Relaxed surfaces of AuIn2S3Cl (R-3m)

Miller indices refer to the conventional cell with roughly a = 7.8 Å, c = 19.2 Å. A slab's termination, or an adsorbate's site, needn't be the most stable one. Unless it was free, the lattice is the bulk crystal's, which may come from another functional.

A (10-14) slab (4 Au, 4 Cl, 8 In and 12 S atoms), relaxed in RPBE with the first 8 atoms held:
28
Lattice="7.8696 0 0 0 11.1995 0 0 0 22.4348" pbc="T T F"
Au 0 4.697 10.478
S 2.139 5.733 11.154
S 5.731 5.733 11.154
In 1.967 8.365 11.217
In 5.902 8.365 11.217
S 1.796 10.997 11.281
S 6.074 10.997 11.281
Au 3.935 0.832 11.957
S 5.382 5.284 7.145
S 6.265 0.469 7.155
In 6.119 2.864 7.752
Au 6.931 6.786 8.101
S 0.39 2.815 9.009
In 7.656 0.272 9.244
Cl 3.927 2.864 9.218
Cl 3.844 8.355 9.248
In 4.026 5.445 9.346
S 7.843 8.527 9.397
S 3.908 8.203 13.038
In 0.092 0.085 13.089
Cl 7.861 2.666 13.217
In 3.722 5.258 13.191
Cl 7.778 8.375 13.187
S 4.324 2.714 13.426
Au 2.996 9.943 14.334
In 2.184 2.666 14.683
S 1.447 0.246 15.29
S 2.33 5.061 15.28

A (10-14) slab with H added as an adsorbate (4 Au, 4 Cl, 1 H, 8 In and 12 S atoms), relaxed in RPBE with the first 17 atoms held:
29
Lattice="7.8696 0 0 0 11.1995 0 0 0 22.4348" pbc="T T F"
S 6.265 0.469 5.905
S 5.382 5.284 5.895
In 6.119 2.864 6.502
Au 6.931 6.786 6.851
S 0.39 2.815 7.759
In 7.656 0.272 7.994
Cl 3.927 2.864 7.968
Cl 3.844 8.355 7.998
In 4.026 5.445 8.096
S 7.843 8.527 8.147
Au 0 4.697 9.228
S 2.139 5.733 9.904
S 5.731 5.733 9.904
In 1.967 8.365 9.967
In 5.902 8.365 9.967
S 1.796 10.997 10.031
S 6.074 10.997 10.031
Au 3.147 1.251 11.305
In 7.845 0.002 11.804
S 3.902 8.25 11.828
In 3.898 5.37 11.932
Cl 7.788 8.188 11.869
Cl 7.607 2.615 12.309
S 3.819 2.783 12.922
Au 2.787 9.809 13.16
In 1.621 2.312 14.07
S 1.001 11.009 14.126
H 0.409 4.534 15.348
S 1.044 3.584 16.078

A (10-14) slab with H added as an adsorbate (4 Au, 4 Cl, 1 H, 8 In and 12 S atoms, net moment 0.7 μB), relaxed in RPBE with the first 17 atoms held:
29
Lattice="7.8696 0 0 0 11.1995 0 0 0 22.4348" pbc="T T F"
S 6.265 0.469 5.905
S 5.382 5.284 5.895
In 6.119 2.864 6.502
Au 6.931 6.786 6.851
S 0.39 2.815 7.759
In 7.656 0.272 7.994
Cl 3.927 2.864 7.968
Cl 3.844 8.355 7.998
In 4.026 5.445 8.096
S 7.843 8.527 8.147
Au 0 4.697 9.228
S 2.139 5.733 9.904
S 5.731 5.733 9.904
In 1.967 8.365 9.967
In 5.902 8.365 9.967
S 1.796 10.997 10.031
S 6.074 10.997 10.031
Au 3.162 1.243 11.296
In 7.844 0.016 11.802
S 3.903 8.247 11.822
In 3.904 5.375 11.931
Cl 7.79 8.182 11.86
Cl 7.627 2.6 12.326
S 3.865 2.765 12.912
Au 2.78 9.791 13.165
In 1.686 2.28 14.067
S 0.995 10.995 14.123
S 1.127 3.524 16.087
H 2.336 4.134 16.108

A (10-14) slab with H added as an adsorbate (4 Au, 4 Cl, 1 H, 8 In and 12 S atoms, net moment 1 μB), relaxed in RPBE with the first 17 atoms held:
29
Lattice="7.8696 0 0 0 11.1995 0 0 0 22.4348" pbc="T T F"
S 6.265 0.469 5.905
S 5.382 5.284 5.895
In 6.119 2.864 6.502
Au 6.931 6.786 6.851
S 0.39 2.815 7.759
In 7.656 0.272 7.994
Cl 3.927 2.864 7.968
Cl 3.844 8.355 7.998
In 4.026 5.445 8.096
S 7.843 8.527 8.147
Au 0 4.697 9.228
S 2.139 5.733 9.904
S 5.731 5.733 9.904
In 1.967 8.365 9.967
In 5.902 8.365 9.967
S 1.796 10.997 10.031
S 6.074 10.997 10.031
Au 3.565 1.14 10.75
S 3.935 8.23 11.741
Cl 0.017 8.04 11.762
In 7.856 0.096 11.874
S 4.833 2.759 11.868
In 3.904 5.236 11.861
Cl 0.68 2.517 12.445
Au 3.608 10.013 13.235
H 7.571 10.731 13.468
In 3.094 2.526 13.707
S 3.042 4.965 14.147
S 3.222 0.365 14.888

A (10-14) slab with H added as an adsorbate (4 Au, 4 Cl, 1 H, 8 In and 12 S atoms, net moment 0.6 μB), relaxed in RPBE with the first 17 atoms held:
29
Lattice="7.8696 0 0 0 11.1995 0 0 0 22.4348" pbc="T T F"
S 6.265 0.469 5.905
S 5.382 5.284 5.895
In 6.119 2.864 6.502
Au 6.931 6.786 6.851
S 0.39 2.815 7.759
In 7.656 0.272 7.994
Cl 3.927 2.864 7.968
Cl 3.844 8.355 7.998
In 4.026 5.445 8.096
S 7.843 8.527 8.147
Au 0 4.697 9.228
S 2.139 5.733 9.904
S 5.731 5.733 9.904
In 1.967 8.365 9.967
In 5.902 8.365 9.967
S 1.796 10.997 10.031
S 6.074 10.997 10.031
Au 3.927 0.561 11.262
In 3.876 5.589 11.829
Cl 0.236 2.76 11.933
S 3.905 8.172 11.858
Cl 7.75 8.231 11.899
In 7.779 0.084 11.984
In 2.553 2.129 12.965
S 5.474 0.661 13.296
H 5.829 1.97 13.272
Au 2.792 9.652 13.295
S 3.584 4.253 13.818
S 1.355 0.09 14.138

A (10-14) slab (4 Au, 4 Cl, 8 In and 12 S atoms), relaxed in RPBE with the first 17 atoms held:
28
Lattice="7.8696 0 0 0 11.1995 0 0 0 22.4348" pbc="T T F"
S 6.265 0.469 5.905
S 5.382 5.284 5.895
In 6.119 2.864 6.502
Au 6.931 6.786 6.851
S 0.39 2.815 7.759
In 7.656 0.272 7.994
Cl 3.927 2.864 7.968
Cl 3.844 8.355 7.998
In 4.026 5.445 8.096
S 7.843 8.527 8.147
Au 0 4.697 9.228
S 2.139 5.733 9.904
S 5.731 5.733 9.904
In 1.967 8.365 9.967
In 5.902 8.365 9.967
S 1.796 10.997 10.031
S 6.074 10.997 10.031
Au 3.401 1.27 10.862
In 0.033 0.098 11.807
S 3.898 8.189 11.817
Cl 7.805 8.332 11.902
Cl 7.85 2.677 11.966
In 3.675 5.344 11.985
S 4.447 2.817 12.241
Au 2.927 9.892 13.12
In 2.194 2.639 13.407
S 1.383 0.229 14.024
S 2.254 5.033 14.032

A (01-12) slab (4 Au, 4 Cl, 8 In and 12 S atoms), relaxed in r2SCAN with the first 13 atoms held:
28
Lattice="7.7177 0 0 0 7.73 0 0 0 23.5103" pbc="T T F"
S 1.753 5.747 9.83
S 5.965 5.747 9.83
In 0 0 9.99
In 0 3.865 9.99
S 1.753 1.983 10.151
S 5.965 1.983 10.151
Au 3.859 5.124 10.879
S 0 0.233 12.632
Cl 3.859 0.01 12.724
In 1.929 1.939 12.721
In 5.788 1.939 12.721
Cl 0 3.867 12.718
S 3.859 3.645 12.811
S 3.859 4.148 6.922
S 0 7.298 7.062
Cl 3.859 7.613 7.092
Cl 0 3.749 7.297
In 1.992 5.785 7.351
In 5.726 5.785 7.351
Au 3.859 2.802 8.937
In 3.859 4.012 15.322
S 2.244 1.881 15.396
S 5.474 1.881 15.396
In 3.859 7.555 15.381
Au 0 1.8 15.737
Au 0 5.82 15.72
S 2.238 5.781 16.096
S 5.48 5.781 16.096

A (11-26) slab (10 Au, 10 Cl, 20 In and 30 S atoms), relaxed in r2SCAN with the first 28 atoms held:
70
Lattice="10.9232 0 0 -5.4529 12.2047 0 0 0 27.7866" pbc="T T F"
S -2.624 9.697 11.852
S -0.147 3.483 12.075
In 8.205 3.666 12.067
S 5.635 3.849 12.058
In 0.017 9.768 12.067
S 2.659 9.84 12.282
S 10.776 0.157 13.185
In 8.205 0.006 13.289
Au 4.588 2.05 13.318
Cl -2.717 6.107 13.285
Cl 2.751 6.11 13.293
In 5.479 6.108 13.289
Au 6.37 10.167 13.259
S 0.182 12.059 13.392
S 8.299 2.376 14.296
In 0.017 2.448 14.511
S 5.323 8.367 14.519
In 2.752 8.55 14.511
S 0.182 8.734 14.502
S 2.659 2.52 14.726
S 5.323 5.042 15.629
Au 6.37 2.846 15.703
In 2.752 4.89 15.733
Cl -2.702 10.994 15.737
In 0.026 10.992 15.733
Cl 2.754 10.991 15.729
S 0.182 4.738 15.836
Au -0.865 6.934 15.762
S 0.215 6.811 6.674
Au 0.085 4.755 7.722
S 4.87 2.906 7.94
S 0.253 2.466 8.281
Cl -2.94 8.497 8.389
Au 5.167 0.716 8.544
In -0.31 8.242 8.455
In 2.51 3.286 8.601
S -0.345 10.749 9.3
S 5.666 11.376 9.296
S 3.077 5.578 9.42
In 5.477 4.758 9.724
In -2.853 10.951 9.741
S 8.036 4.916 9.755
Au 5.148 9.479 10.532
In 0.009 1.273 10.733
Cl 2.685 1.215 10.82
Cl 8.199 1.248 10.796
In -2.741 7.256 10.836
S -0.169 7.467 10.812
Au 1.475 4.72 10.908
S 5.636 7.248 11.002
S 2.786 7.239 16.79
S 5.372 1.018 16.948
In 5.348 7.501 16.891
In 2.764 1.182 17.033
S 0.19 1.363 17.097
S -2.932 7.419 17.07
S -0.25 9.633 17.961
In 0.093 3.611 18.068
Cl 2.932 3.611 18.158
In -2.92 9.754 18.34
Au 0.594 7.465 18.376
Cl 8.37 3.943 18.509
S 5.511 9.335 18.567
In -1.902 6.32 19.043
Au 3.715 10.668 19.226
In 0.141 11.837 19.191
S -2.415 12.058 19.313
S 0.351 5.477 19.697
S 2.184 11.956 20.36
Cl -2.59 8.067 20.598

A (11-23) slab (16 Au, 16 Cl, 32 In and 48 S atoms), relaxed in r2SCAN with the first 38 atoms held:
112
Lattice="13.3675 0 0 -4.4558 14.8039 0 0 0 27.5119" pbc="T T F"
S 12.355 1.648 11.506
S 10.128 9.05 11.506
In 1.114 0.322 12.109
In 7.798 0.322 12.109
In 0 4.023 12.109
In -1.114 7.724 12.109
In 5.57 7.724 12.109
In -2.228 11.425 12.109
S 1.012 6.399 12.713
S -1.216 13.801 12.713
Cl 8.912 2.671 12.935
Cl 6.684 10.073 12.935
S 2.024 2.562 13.002
Au 4.456 2.643 12.953
S 7.696 6.583 13.014
S -0.204 9.964 13.002
Au 2.228 10.045 12.953
S 5.468 13.985 13.014
In 11.14 1.328 13.756
In 8.912 8.73 13.756
S 6.888 0.095 14.51
S -1.012 3.476 14.498
S 4.66 7.497 14.51
S -3.24 10.878 14.498
Au 4.456 0.013 14.559
Au 2.228 7.415 14.559
Cl 11.14 7.387 14.576
Cl 8.912 14.789 14.576
S 5.672 3.66 14.799
S 3.444 11.062 14.799
In 1.114 2.334 15.402
In 7.798 2.334 15.402
In 6.684 6.035 15.402
In -1.114 9.736 15.402
In 5.57 9.736 15.402
In 4.456 13.437 15.402
S 9.924 1.009 16.005
S 7.696 8.41 16.005
S 4.977 3.612 7.504
S 10.584 7.009 7.617
S 2.325 10.932 7.573
S 8.315 14.505 7.753
Cl 11.081 3.53 8.111
S 1.02 14.462 8.098
S 3.383 7.221 8.157
Cl 8.829 10.498 8.166
Au 2.886 3.772 8.439
In 9.248 5.13 8.5
Au 0.282 11.187 8.577
Au 10.79 0.114 8.836
In 3.117 13.03 8.813
In 6.352 1.863 8.892
In 5.353 5.745 8.866
In -1.026 5.776 8.91
In 4.049 9.601 8.909
S 5.363 11.74 9.02
Au 8.798 7.793 9.058
In 9.168 12.731 9.08
S 8.601 0.53 9.554
S 1.059 4.601 9.59
S 6.511 7.895 9.621
Cl 0.042 8.116 9.623
S -1.559 12.052 9.632
S 7.41 4.213 9.699
Cl 2.272 0.915 9.795
In -0.237 14.148 10.339
In 2.224 6.803 10.437
Au 5.742 12.667 11.109
S 11.342 5.486 11.224
S 5.626 1.424 11.27
Cl 4.382 5.372 11.304
Au 8.96 5.403 11.31
S 3.442 8.89 11.28
Cl 2.122 12.794 11.264
S 8.982 12.801 11.548
S 6.614 12.061 15.964
S 3.241 1.169 16.232
Cl 2.302 4.687 16.208
Au 11.091 4.656 16.202
S 1.057 8.635 16.242
Cl 0.106 12.068 16.248
S 8.709 4.572 16.288
Au -3.514 12.196 16.403
In 4.46 3.256 17.075
In 2.465 10.715 17.173
Cl 4.411 9.143 17.716
S -0.726 5.846 17.813
Cl 6.642 1.943 17.889
S 0.172 2.163 17.89
S 5.624 5.457 17.922
S 3.787 12.81 17.88
S -1.918 9.529 17.958
In 6.428 12.131 18.432
Au 11.253 2.265 18.454
S -3.135 13.122 18.492
In 2.635 0.457 18.603
In 1.33 4.314 18.646
In 7.71 4.283 18.601
In 0.332 8.196 18.62
Au 9.261 9.944 18.676
In -0.889 11.832 18.699
Au 1.945 13.676 18.935
In 10.803 4.928 19.012
Au 3.798 6.287 19.073
Cl 6.767 14.364 19.346
S 3.301 2.837 19.355
Cl 8.97 6.528 19.401
S 1.208 10.4 19.414
S 7.281 10.357 19.759
S 9.467 3.05 19.895
S -0.097 13.931 19.939
S 1.707 6.447 20.008

A (0001) slab (8 Au, 8 Cl, 16 In and 24 S atoms), relaxed in r2SCAN:
56
Lattice="7.7177 0 0 0 13.3675 0 0 0 26.973" pbc="T T F"
In 0 13.236 6.94
Cl 0 4.414 8.649
S 3.859 4.652 8.737
S 2.144 7.779 8.82
S 5.574 7.779 8.82
Cl 3.859 11.145 8.776
S 1.809 0.95 8.885
S 5.909 0.95 8.885
Au 3.859 2.309 8.935
S 0 11.182 8.947
Au 0 8.696 8.982
In 1.963 5.582 10.177
In 5.755 5.582 10.177
In 0 2.205 10.257
In 3.859 8.88 10.369
In 1.932 12.211 10.365
In 5.786 12.211 10.365
S 1.764 3.446 11.713
S 5.954 3.446 11.713
S 0 6.452 11.69
S 3.859 13.16 11.841
Au 3.859 2.228 11.877
Cl 3.859 6.64 11.892
Au 0 8.852 11.921
S 2.102 10.102 11.864
S 5.616 10.102 11.864
Cl 0 13.357 11.924
In 0 4.449 13.408
In 3.859 11.146 13.565
Cl 3.859 2.238 15.049
Au 0 0 15.096
S 0 2.435 15.132
S 1.757 5.493 15.109
S 5.961 5.493 15.109
Au 3.859 6.743 15.052
Cl 0 8.955 15.081
S 3.859 9.144 15.283
S 2.095 12.149 15.26
S 5.623 12.149 15.26
In 1.927 3.385 16.608
In 5.791 3.385 16.608
In 0 6.716 16.604
In 3.859 0.023 16.716
In 1.896 10.013 16.796
In 5.822 10.013 16.796
S 3.859 4.413 18.026
Au 3.859 6.899 17.991
Au 0 13.286 18.038
S 2.05 1.278 18.088
S 5.668 1.278 18.088
Cl 0 4.451 18.197
S 1.715 7.816 18.153
S 6.002 7.816 18.153
S 0 10.943 18.236
Cl 3.859 11.181 18.324
In 3.859 2.359 20.033

A (01-12) slab (6 Au, 6 Cl, 12 In and 18 S atoms), relaxed in r2SCAN with the first 20 atoms held:
42
Lattice="7.7177 0 0 0 7.73 0 0 0 28.9719" pbc="T T F"
Au 3.859 5.124 10.879
S 0 0.233 12.632
Cl 3.859 0.01 12.724
In 1.929 1.939 12.721
In 5.788 1.939 12.721
Cl 0 3.867 12.718
S 3.859 3.645 12.811
Au 0 6.483 14.564
S 2.106 1.894 15.292
S 5.612 1.894 15.292
In 3.859 0.012 15.452
In 3.859 3.877 15.452
S 2.106 5.86 15.612
S 5.612 5.86 15.612
Au 0 1.272 16.34
S 3.859 4.11 18.093
Cl 3.859 0.014 18.18
Cl 0 3.888 18.186
In 1.929 5.816 18.183
In 5.788 5.816 18.183
S 3.859 4.307 6.933
S 0 7.408 7.23
Cl 3.859 0.002 7.305
Cl 0 3.868 7.322
In 2.007 5.89 7.561
In 5.711 5.89 7.561
Au 3.859 2.889 8.851
In 0 0.093 9.943
In 0 3.821 9.976
S 1.719 5.777 10.032
S 5.999 5.777 10.032
S 1.829 2.004 10.099
S 5.889 2.004 10.099
S 0 7.533 18.224
In 0 0.189 20.735
In 0 3.725 20.841
S 1.613 5.783 20.847
S 6.105 5.783 20.847
Au 3.859 1.989 21.158
Au 3.859 5.705 21.185
S 1.621 1.945 21.538
S 6.096 1.945 21.538

A (10-14) slab (10 Au, 10 Cl, 20 In and 30 S atoms), relaxed in r2SCAN+rVV10:
70
Lattice="7.7002 0 0 0 10.8615 0 0 0 33.5751" pbc="T T F"
S 2.493 5.09 7.107
S 1.65 0.434 7.153
In 1.652 2.787 7.727
Au 0.948 6.571 8.015
S 7.095 2.686 8.79
Cl 3.791 8.156 9.072
In 0.228 0.242 9.154
S 7.691 8.305 9.203
Cl 3.691 2.736 9.356
In 3.61 5.28 9.365
Au 0.409 4.2 10.201
S 5.559 5.554 10.901
In 5.704 8.107 10.896
In 1.866 8.258 11.01
S 5.993 10.659 10.964
S 1.912 5.657 11.2
S 1.802 10.816 11.166
Au 4.07 0.941 11.736
S 3.827 8.104 12.688
Cl 7.632 8.162 12.93
In 7.649 0.004 12.958
Cl 7.633 2.759 12.952
In 3.892 5.491 12.969
S 3.807 2.841 13.167
Au 3.796 10.012 14.146
S 1.723 0.184 14.834
S 5.891 0.173 14.821
In 1.879 2.754 14.874
In 5.732 2.75 14.874
S 2.093 5.323 14.918
S 5.619 5.338 14.917
Au 0.032 6.365 15.547
S 7.655 2.684 16.588
In 7.664 0.057 16.788
Cl 3.824 2.751 16.82
In 3.842 5.487 16.788
Cl 3.824 8.224 16.755
S 7.655 8.291 16.987
Au 0.032 4.61 18.029
S 5.619 5.637 18.658
S 2.093 5.652 18.657
In 1.879 8.22 18.701
In 5.732 8.224 18.701
S 1.723 10.79 18.741
S 5.891 10.802 18.754
Au 3.796 0.963 19.429
S 3.807 8.134 20.408
In 7.649 0.109 20.617
Cl 7.632 2.813 20.645
In 3.892 5.483 20.606
Cl 7.633 8.215 20.623
S 3.827 2.871 20.887
Au 4.07 10.034 21.839
S 1.802 0.159 22.409
S 1.912 5.318 22.375
S 5.993 0.316 22.611
In 1.866 2.716 22.565
In 5.704 2.868 22.679
S 5.559 5.421 22.674
Au 0.409 6.775 23.374
In 3.61 5.694 24.21
Cl 3.691 8.239 24.219
S 7.691 2.67 24.372
In 0.228 10.732 24.421
Cl 3.791 2.819 24.503
S 7.095 8.288 24.785
Au 0.948 4.403 25.56
In 1.652 8.187 25.848
S 1.65 10.541 26.422
S 2.493 5.885 26.468

A (11-26) slab (16 Au, 16 Cl, 32 In and 48 S atoms), relaxed in r2SCAN+rVV10 with the first 28 atoms held:
112
Lattice="10.8615 0 0 -5.459 12.1687 0 0 0 34.978" pbc="T T F"
S 2.66 2.309 15.485
In 5.289 2.373 15.679
S -0.3 8.289 15.69
In -2.871 8.457 15.679
S 5.42 8.625 15.668
S 7.919 2.437 15.873
S -0.3 4.944 16.799
Au 0.726 2.762 16.853
In 7.991 4.803 16.891
Au 4.394 6.844 16.93
Cl -2.865 10.896 16.918
Cl 2.526 10.878 16.864
In 5.261 10.887 16.891
S 5.42 4.662 16.983
S -2.799 7.168 17.909
S -0.3 0.98 18.114
In 7.991 1.148 18.103
S 5.42 1.316 18.092
In -0.17 7.233 18.103
S 2.46 7.297 18.297
S 5.102 9.804 19.223
Cl 2.526 3.569 19.288
In 5.261 3.578 19.315
Cl 7.996 3.587 19.341
Au 6.128 7.622 19.276
In 2.532 9.663 19.315
S -0.039 9.522 19.406
Au -1.065 11.704 19.353
Cl 7.891 3.955 7.235
S -2.325 12.138 7.513
S 5.001 6.571 8.159
S 2.257 12.142 8.413
Au 1.636 1.308 8.618
In 5.152 0.197 8.696
In 7.24 5.702 8.824
S -0.124 2.706 9.194
In 8.255 2.242 9.397
Cl -2.949 8.071 9.39
Au 4.754 4.576 9.481
Cl 2.392 8.422 9.609
In 5.285 8.369 9.838
S 5.605 2.417 9.87
S 8.322 4.521 10.733
S 5.158 10.674 10.654
In 2.564 10.864 10.666
S -0.009 11.109 10.931
In 0.057 4.439 10.965
S 2.578 4.848 10.996
Au 6.464 5.42 11.872
Cl 8.159 1.075 11.983
Cl 2.657 1.174 12.026
In 2.465 7.224 12.017
S -0.067 6.982 12.07
S 5.081 7.296 12.107
Au -0.991 9.2 12.058
In 5.45 1.21 12.174
S 2.66 9.605 12.967
In 5.275 9.725 13.196
S 5.268 3.487 13.331
In 2.711 3.592 13.264
S 0.107 3.684 13.356
S -2.953 9.728 13.417
S 5.197 0.049 14.442
Au 0.786 10.006 14.389
In -2.838 12.111 14.428
In -0.143 6.019 14.466
Cl 2.567 6.045 14.486
Cl 7.984 6.003 14.451
S 5.448 11.952 14.533
Au 9.813 1.912 14.552
S 2.641 12.017 20.33
S 5.08 5.848 20.501
In 2.526 5.973 20.525
S -0.037 6.21 20.473
In 5.265 12.064 20.56
S -2.983 12.14 20.816
Au -0.677 4.215 21.465
Au 6.219 0.49 21.627
Cl -2.89 8.544 21.623
S 5.068 2.545 21.693
Cl 2.578 8.426 21.727
In -0.152 8.475 21.725
In 2.516 2.367 21.844
S -0.025 2.073 22.002
S 2.607 4.755 22.829
S 7.861 4.912 22.795
In 5.256 4.887 22.936
S -0.27 10.781 22.872
In -2.87 10.87 23.067
S 5.352 10.999 23.055
S -0.312 7.269 23.934
In -2.836 7.263 23.972
Cl 8.026 1.112 24.15
S 5.452 7.195 24.1
Au 0.461 4.973 24.178
Au 3.763 9.741 24.237
Cl 2.561 1.118 24.316
In -0.174 1.01 24.456
In 8.132 3.701 24.929
S -2.699 9.565 25.234
In -0.16 9.764 25.178
S 5.634 3.88 25.514
S -0.402 3.283 25.589
S 2.157 8.911 25.728
Au 5.517 1.704 26.25
Cl -2.613 6.058 26.404
In 5.634 6.351 26.429
In 2.685 11.293 26.371
S 4.938 12.09 26.831
S 0.321 11.702 26.924
Au 5.176 9.789 27.262
S 5.119 7.71 28.259

A (22-43) slab (12 Au, 12 Cl, 24 In and 36 S atoms), relaxed in r2SCAN+rVV10 with the first 37 atoms held:
84
Lattice="13.3371 0 0 2.2229 13.0569 0 0 0 27.2611" pbc="T T F"
In 11.114 4.826 11.344
S 9.909 13.005 11.683
Cl 2.223 6.283 11.793
Au 6.669 6.363 11.818
S 9.079 6.428 11.838
S 3.24 12.909 11.994
In 5.557 1.277 12.263
In 12.226 1.277 12.263
In 13.337 7.806 12.263
S 10.097 2.703 12.533
S 4.258 9.183 12.688
Au 6.669 9.249 12.709
Cl 11.114 9.329 12.733
S 3.428 2.607 12.844
In 2.223 10.786 13.183
S 12.132 5.909 13.522
Cl 6.669 12.244 13.633
Au 11.114 12.324 13.657
S 13.525 12.389 13.678
S 5.463 5.813 13.833
In 2.223 0.71 14.103
In 3.334 7.238 14.103
In 10.003 7.238 14.103
S 14.543 8.664 14.372
S 6.481 2.087 14.528
Au 8.891 2.153 14.548
Cl 13.337 2.233 14.573
S 7.874 8.568 14.683
In 4.446 3.69 15.022
S 3.24 11.87 15.361
Cl 8.891 5.148 15.472
Au 13.337 5.228 15.497
S 2.411 5.293 15.517
S 9.909 11.773 15.673
In 5.557 0.142 15.942
In 12.226 0.142 15.942
In 6.669 6.671 15.942
S 6.316 4.37 7.113
S 0.606 0.834 7.626
Au 8.424 4.275 7.99
S 2.705 7.55 7.993
S 7.655 0.87 8.3
In 4.477 5.697 8.345
S 3.252 3.563 8.424
In 5.588 2.393 8.595
S 10.682 10.132 8.658
Au 13.961 7.044 8.832
In 12.6 2.243 8.925
Au 2.393 0.6 9.075
S 10.342 3.63 9.084
In 8.991 11.845 9.623
Au 12.738 10.192 9.683
S 4.581 0.384 9.939
S 5.626 7.246 9.851
Cl 11.087 0.253 10.059
S 12.065 6.918 10.142
In 8.925 1.797 10.341
In 3.386 8.242 10.371
In 9.891 8.526 10.456
S 7.788 9.818 10.592
Au 2.978 3.267 10.687
Cl 6.676 3.321 10.935
S 13.247 3.316 11.041
S 14.598 9.704 10.968
S 3.44 1.616 16.198
Cl 4.555 8.259 16.347
S 11.087 8.331 16.255
S 10.321 1.617 16.603
Au 13.471 8.103 16.674
Au 5.083 11.349 16.655
In 8.693 9.675 16.792
S 5.481 4.859 17.33
S 11.862 4.623 17.439
In 11.402 12.693 17.426
Cl 13.498 11.307 17.478
In 3.367 6.067 17.671
In 10.202 6.454 17.654
S 7.127 11.45 17.702
S 8.031 7.546 18.105
S 1.756 7.815 18.448
In 13.409 6.036 18.687
Cl 1.944 4.41 19.187
Cl 10.315 12.405 19.471
Cl 11.481 7.052 19.94

A (22-43) slab (18 Au, 18 Cl, 36 In and 54 S atoms), relaxed in r2SCAN+rVV10 with the first 37 atoms held:
126
Lattice="13.3371 0 0 2.2229 13.0569 0 0 0 32.7795" pbc="T T F"
In 2.223 0.71 14.103
In 3.334 7.238 14.103
In 10.003 7.238 14.103
S 14.543 8.664 14.372
S 6.481 2.087 14.528
Au 8.891 2.153 14.548
Cl 13.337 2.233 14.573
S 7.874 8.568 14.683
In 4.446 3.69 15.022
S 3.24 11.87 15.361
Cl 8.891 5.148 15.472
Au 13.337 5.228 15.497
S 2.411 5.293 15.517
S 9.909 11.773 15.673
In 5.557 0.142 15.942
In 12.226 0.142 15.942
In 6.669 6.671 15.942
S 3.428 1.568 16.212
S 10.926 8.048 16.367
Au 13.337 8.114 16.387
Cl 4.446 8.194 16.412
S 10.097 1.472 16.523
In 8.891 9.651 16.862
S 5.463 4.773 17.201
Cl 13.337 11.108 17.312
Au 4.446 11.189 17.336
S 6.857 11.254 17.357
S 12.132 4.677 17.512
In 3.334 6.103 17.782
In 10.003 6.103 17.782
In 11.114 12.631 17.782
S 7.874 7.529 18.051
Au 2.223 1.017 18.227
S 13.149 0.952 18.207
Cl 6.669 1.098 18.252
S 14.543 7.433 18.362
In 11.114 2.555 18.701
S 6.353 4.29 7.064
S 0.631 0.844 7.633
Au 8.458 4.206 7.952
S 2.806 7.529 8.053
S 7.704 0.835 8.333
In 4.57 5.672 8.313
S 3.305 3.57 8.47
In 5.621 2.372 8.621
S 10.77 10.094 8.73
In 12.581 2.206 8.935
Au 14.065 6.991 8.863
Au 2.407 0.62 9.094
S 10.366 3.596 9.082
S 5.822 7.295 9.687
Au 12.839 10.146 9.699
In 9.125 11.857 9.686
S 4.596 0.382 9.948
Cl 11.109 0.22 10.091
S 12.158 6.859 10.14
S 7.743 9.832 10.318
In 8.943 1.766 10.376
In 3.528 8.213 10.413
In 9.906 8.462 10.451
Au 2.953 3.298 10.722
Cl 6.693 3.304 10.925
S 14.697 9.668 10.958
S 13.26 3.274 11.059
In 11.15 4.787 11.358
Au 6.111 6.367 11.762
S 9.137 6.408 11.764
S 9.904 13.012 11.798
Cl 2.282 6.223 11.864
S 3.302 12.912 11.985
In 5.504 1.249 12.237
In 13.381 7.782 12.241
In 12.279 1.247 12.31
S 10.083 2.663 12.514
Au 7.477 9.405 12.561
S 4.313 9.159 12.682
Cl 11.143 9.303 12.731
S 3.415 2.631 12.882
In 2.355 10.79 13.103
S 12.132 5.916 13.56
Cl 6.648 12.238 13.679
Au 11.207 12.309 13.698
S 13.569 12.35 13.703
S 5.493 5.784 13.89
S 9.018 4.093 19.085
S 9.939 10.701 19.073
Cl 2.207 3.998 19.166
Au 6.566 4.033 19.19
S 3.205 10.592 19.383
In 13.301 5.626 19.637
In 7.841 12.04 19.577
In 14.415 12.074 19.569
S 10.088 0.472 19.911
S 4.311 6.86 20.122
Cl 11.051 7.054 20.116
S 3.398 0.238 20.159
Au 6.765 6.873 20.184
In 2.24 8.47 20.601
S 13.351 10.082 20.857
S 12.055 3.708 20.955
Cl 6.644 10.022 21.001
S 5.378 3.503 21.21
In 9.842 4.892 21.288
In 3.153 4.943 21.422
Au 11.013 10.014 21.399
In 4.409 11.418 21.52
S 6.576 0.085 21.764
S 1.141 6.463 21.779
Cl 2.278 13.036 21.845
In 4.137 1.415 22.235
Au 0.545 3.123 22.229
S 8.071 6.373 22.179
Au 11.161 12.947 22.203
Cl 8.966 2.999 22.894
S 3.129 9.636 22.861
In 6.879 4.383 22.964
In 14.316 10.834 23.038
S 9.448 9.406 23.107
S 2.614 3.189 23.213
In 7.887 11.325 23.208
S 5.705 12.384 23.637
S 12.819 12.614 23.934
In 11.112 10.857 24.221
Cl 12.976 9.205 24.668
Cl 5.851 4.122 25.04
Cl 9.213 11.977 25.448
